Relaxed structures from a DFT study of gaseous In(SiH3)2; name: bis(silyl)indium

They can include metastable forms and fragments. An ion may have rearranged or come apart. Learned potentials proposed many of the starting structures.

The neutral form of In(SiH3)2 (6 H, 1 In and 2 Si atoms, doublet), relaxed in ωB97X-D3(BJ):
9
pbc="F F F"
In 1.012 -0.334 0.59
Si 1.28 1.089 -1.533
H 0.09 1.917 -1.872
H 1.531 0.168 -2.676
H 2.45 1.999 -1.427
Si -1.243 -1.102 1.555
H -1.658 -0.118 2.593
H -2.34 -1.193 0.553
H -1.122 -2.427 2.217

The cation of In(SiH3)2 (6 H, 1 In and 2 Si atoms, charge +1, singlet), relaxed in ωB97X-D3(BJ):
9
pbc="F F F"
In 0 -0.001 -0.001
Si 1.421 1.189 -1.748
H 0.468 1.942 -2.588
H 2.121 0.118 -2.485
H 2.337 2.062 -0.987
Si -1.421 -1.189 1.748
H -1.293 -0.381 2.978
H -2.793 -1.199 1.202
H -0.84 -2.54 1.879

The anion of In(SiH3)2 (6 H, 1 In and 2 Si atoms, charge -1, singlet), relaxed in ωB97X-D3(BJ):
9
pbc="F F F"
In 1.758 -0.629 1.017
Si 1.086 0.909 -1.085
H -0.159 1.758 -1.016
H 0.82 0.041 -2.294
H 2.099 1.89 -1.631
Si -0.904 -0.974 1.191
H -1.534 0.22 1.869
H -1.721 -1.098 -0.072
H -1.445 -2.117 2.021
